Relaxed structures from a DFT study of Zr on Hf's site next to interstitial O in HfO2 (P21/c)

They can include metastable forms, forms that only their symmetry keeps from distorting, and reference structures, such as a clean host or a free molecule. Many lattices were held, and may come from another functional. Learned potentials proposed many of the starting structures, and made any amorphous part.

A supercell with the defect (47 Hf, 97 O and 1 Zr atoms, charge -2), relaxed in r2SCAN:
145
Lattice="-4.2489 10.3633 -5.2169 4.2489 10.3633 5.2169 11.0918 -5.1816 -5.2374" pbc="T T T"
O 6.179 6.511 -7.943
O 6.579 3.835 -7.725
O 6.687 9.022 -7.736
O 8.493 0.908 -7.059
O 8.573 6.05 -7.11
O 3.357 6.068 -7.041
O 8.492 11.239 -7.038
Hf 5.094 4.987 -6.78
Hf 5.098 10.116 -6.753
Hf 7.324 7.503 -6.373
Hf 7.369 2.437 -6.332
Hf 2.148 7.57 -6.303
O 9.031 8.628 -6.051
O 9.021 -1.713 -6.041
O 3.904 3.475 -6.036
O 3.91 8.633 -6.031
O 8.904 3.641 -5.712
O 10.851 -3.937 -5.394
O 5.768 1.287 -5.367
O 10.825 11.592 -5.37
O 10.827 1.283 -5.342
O 0.629 6.404 -5.318
O 5.755 6.443 -5.348
O 10.854 6.417 -5.317
O 5.744 11.609 -5.331
O 0.672 11.67 -5.337
O 6.211 3.941 -5.102
O 1.172 9.074 -5.103
O 6.244 9.092 -5.129
O -1.208 10.03 -4.725
O 8.089 6.84 -4.468
O 8.071 1.678 -4.418
O 2.953 6.887 -4.422
O 2.949 12.065 -4.41
O 8.062 12.071 -4.421
O -2.297 12.29 -4.356
Hf 4.656 7.985 -4.156
Hf -0.58 8.085 -4.192
Hf 9.811 -2.42 -4.137
Hf 4.662 2.814 -4.143
Hf 9.751 2.808 -4.055
Hf 9.77 7.975 -4.146
Hf -0.473 13.159 -4.135
Hf 4.651 13.158 -4.129
Hf 9.782 13.185 -4.14
Zr -3.023 10.426 -3.781
Hf 6.866 0.209 -3.685
Hf 11.987 0.221 -3.717
Hf 1.735 5.421 -3.706
Hf 6.878 5.391 -3.694
Hf 11.985 5.4 -3.69
Hf 1.722 10.571 -3.711
Hf 6.877 10.568 -3.709
Hf 11.976 10.587 -3.738
Hf 6.861 15.777 -3.691
O 8.599 -0.908 -3.411
O 3.469 4.312 -3.422
O 3.474 9.488 -3.424
O 8.584 9.464 -3.418
O 3.489 14.679 -3.442
O 8.554 14.663 -3.438
O 8.548 4.271 -3.283
O -1.942 8.854 -2.837
O 10.423 11.684 -2.765
O 5.311 1.345 -2.727
O 10.432 1.313 -2.702
O 0.189 6.547 -2.719
O 5.318 6.517 -2.74
O 10.409 6.514 -2.715
O 0.17 11.69 -2.711
O 5.314 11.687 -2.728
O 5.273 16.876 -2.714
O 5.776 -1.323 -2.489
O 0.662 3.868 -2.5
O 5.79 3.857 -2.498
O 10.904 3.85 -2.473
O 5.795 9.028 -2.511
O 10.907 9.028 -2.505
O 0.649 9.073 -2.491
O 0.661 14.184 -2.512
O 5.777 14.209 -2.494
O 2.45 0.912 -1.826
O 7.648 0.877 -1.812
O 2.503 6.062 -1.809
O 7.625 6.086 -1.791
O 12.73 6.054 -1.816
O 2.497 11.228 -1.813
O 7.629 11.237 -1.821
O 2.41 16.245 -1.802
Hf -0.903 4.991 -1.525
Hf 4.217 4.964 -1.538
Hf 9.332 4.972 -1.481
Hf 4.215 10.149 -1.545
Hf 9.355 10.163 -1.528
Hf -0.893 15.316 -1.528
Hf 4.207 15.325 -1.517
Hf 4.089 -0.233 -1.404
Hf -0.894 10.061 -1.438
Hf 1.333 17.865 -1.167
Hf 1.294 2.414 -1.087
Hf 6.444 2.363 -1.103
Hf 11.564 2.367 -1.077
Hf 1.308 7.553 -1.106
Hf 6.443 7.573 -1.086
Hf 11.557 7.564 -1.081
Hf 1.31 12.717 -1.095
Hf 6.449 12.747 -1.097
O 3.199 18.653 -1.132
O 3.048 3.462 -0.826
O 8.153 3.469 -0.775
O 13.27 3.475 -0.813
O 3.03 8.65 -0.82
O 8.153 8.669 -0.788
O 3.048 13.783 -0.823
O 4.867 6.448 -0.138
O 9.979 6.46 -0.091
O 4.87 11.621 -0.132
O 5.353 3.931 0.096
O 10.472 3.924 0.12
O 0.224 3.963 0.101
O 5.345 9.116 0.092
O 10.466 9.117 0.114
O 0.246 14.266 0.115
O 5.35 14.276 0.113
O 0.275 19.403 0.074
O 0.247 9.078 0.151
O 2.066 17.209 0.704
O 2.063 6.907 0.789
O 7.157 6.931 0.838
O 12.313 6.894 0.789
O 2.066 12.072 0.805
O 7.184 12.099 0.785
Hf 3.783 7.994 1.064
Hf 8.877 8.032 1.132
Hf 3.778 13.172 1.078
Hf 6.005 5.371 1.495
Hf 5.998 10.602 1.499
O 2.64 4.366 1.779
O 2.604 9.485 1.805
O 7.721 9.565 1.787
O 2.601 14.674 1.799
O 4.431 6.516 2.462
O 4.41 11.706 2.467
O 4.928 9.034 2.692
Hf 3.373 10.147 3.698
